Relaxed surfaces of Na2ThCl2Br4 (P42/mnm)

Miller indices refer to the conventional cell with roughly a = 6.7 Å, c = 12.8 Å. A slab's termination, or an adsorbate's site, needn't be the most stable one. Unless it was free, the lattice is the bulk crystal's, which may come from another functional.

A (001) slab (16 Br, 8 Cl, 8 Na and 4 Th atoms), relaxed in r2SCAN+rVV10 with the first 18 atoms held:
36
Lattice="6.702 0 0 0 6.702 0 0 0 38.8851" pbc="T T F"
Br 2.005 2.005 14.163
Br 4.697 4.697 14.163
Na 0 0 14.31
Cl 5.267 1.435 16.266
Th 3.351 3.351 16.266
Cl 1.435 5.267 16.266
Na 0 0 18.223
Br 2.005 2.005 18.37
Br 4.697 4.697 18.37
Br 5.356 1.346 20.515
Br 1.346 5.356 20.515
Na 3.351 3.351 20.662
Th 0 0 22.619
Cl 1.916 1.916 22.619
Cl 4.786 4.786 22.619
Na 3.351 3.351 24.575
Br 5.356 1.346 24.722
Br 1.346 5.356 24.722
Br 5.33 1.372 7.796
Br 1.372 5.33 7.796
Na 3.351 3.351 8.161
Th 0 0 9.858
Cl 1.915 1.915 9.956
Cl 4.787 4.787 9.956
Na 3.351 3.351 11.913
Br 5.366 1.336 11.984
Br 1.336 5.366 11.984
Br 2.015 2.015 26.901
Br 4.687 4.687 26.901
Na 0 0 26.972
Cl 5.266 1.436 28.929
Cl 1.436 5.266 28.929
Th 3.351 3.351 29.027
Na 0 0 30.724
Br 1.979 1.979 31.089
Br 4.723 4.723 31.089
